Ba3Bi2S8 (P-3m1)

This crystal was built from Ba3As2S8 (P-3m1; itself a constructed crystal) by replacing As by Bi.

Method
VASP relaxed the cell in HSE06, with PBE PAW potentials (S, Ba_sv_GW, Bi_d), a 520 eV cutoff, Gaussian smearing of 0.02 eV, 25% exact exchange screened at 0.2 1/Å, and energies, forces and stresses corrected to twice the k-points along each axis by r2SCAN's change. A copy was also relaxed with r2SCAN (VASP) and the machine-learned potential PET-OMat-S.

Computing times, on virtual CPUs of a shared Intel Xeon server
Method | k-points | One run
HSE06 (VASP) | 3×3×2 | 5.1 min on 16 CPUs
r2SCAN (VASP) | 5×5×3 | 5.9 min on 2 CPUs
LAK (VASP) | 5×5×3 | 3.6 min on 6 CPUs
MS1 (VASP) | 5×5×3 | 3.3 min on 4 CPUs
sX-LDA (VASP) | 3×3×2 | 6.9 min on 12 CPUs
PET-OMat-S | n/a | under 1 s on 1 CPU
One run is the wall time to compute the 13-atom cell from scratch, at fixed geometry with those k-points, plus any analysis of its bands, orbitals and charges, which differs between methods. Semilocal runs correct the energies, forces and stresses of HSE06 (VASP) for a coarse k-mesh, and a single run's time leaves them out.

A machine-learned potential finds that this structure, once disturbed, distorts and gains at least 197 meV per atom. Spin-orbit coupling is left out of the properties listed below, though the crystal holds Bi. The formation energy's elemental references include the S8 molecule. The HSE06 k-mesh is coarse, which can put its gap about 0.05 eV off.

Structure
Trigonal, P-3m1 (No. 164), with a = 7.041 Å, c = 9.092 Å
S 2d (1/3, 2/3, 0.063), 6i (0.3103, 0.1551, 0.314)
Bi 2d (2/3, 1/3, 0.200)
Ba 1a (0, 0, 0), 2d (1/3, 2/3, 0.390)

Stability
At 0 K, PET-OMat-S finds it unstable, with imaginary vibration at the zone centre (down to 84i cm⁻¹).

Properties
Band gap (eV): HSE06 gives 1.25, r2SCAN gives 0.44
Formation energy (eV/atom): HSE06 gives −0.952, r2SCAN gives −1.063, PET-OMat-S gives −0.835
Volume per atom (Å³): HSE06 gives 30.03, r2SCAN gives 30.06, PET-OMat-S gives 31.05
Harmonic-mean electron mass (m_e): r2SCAN gives 0.260
Harmonic-mean hole mass (m_e): r2SCAN gives 1.18

In HSE06 the valence edge is mainly S p; the conduction edge is mainly S p and Bi s. MS1 in the program VASP disagrees on the harmonic-mean hole mass, giving 2.19 m_e. PBEsol in the program VASP disagrees on the band gap, giving 0.00 eV.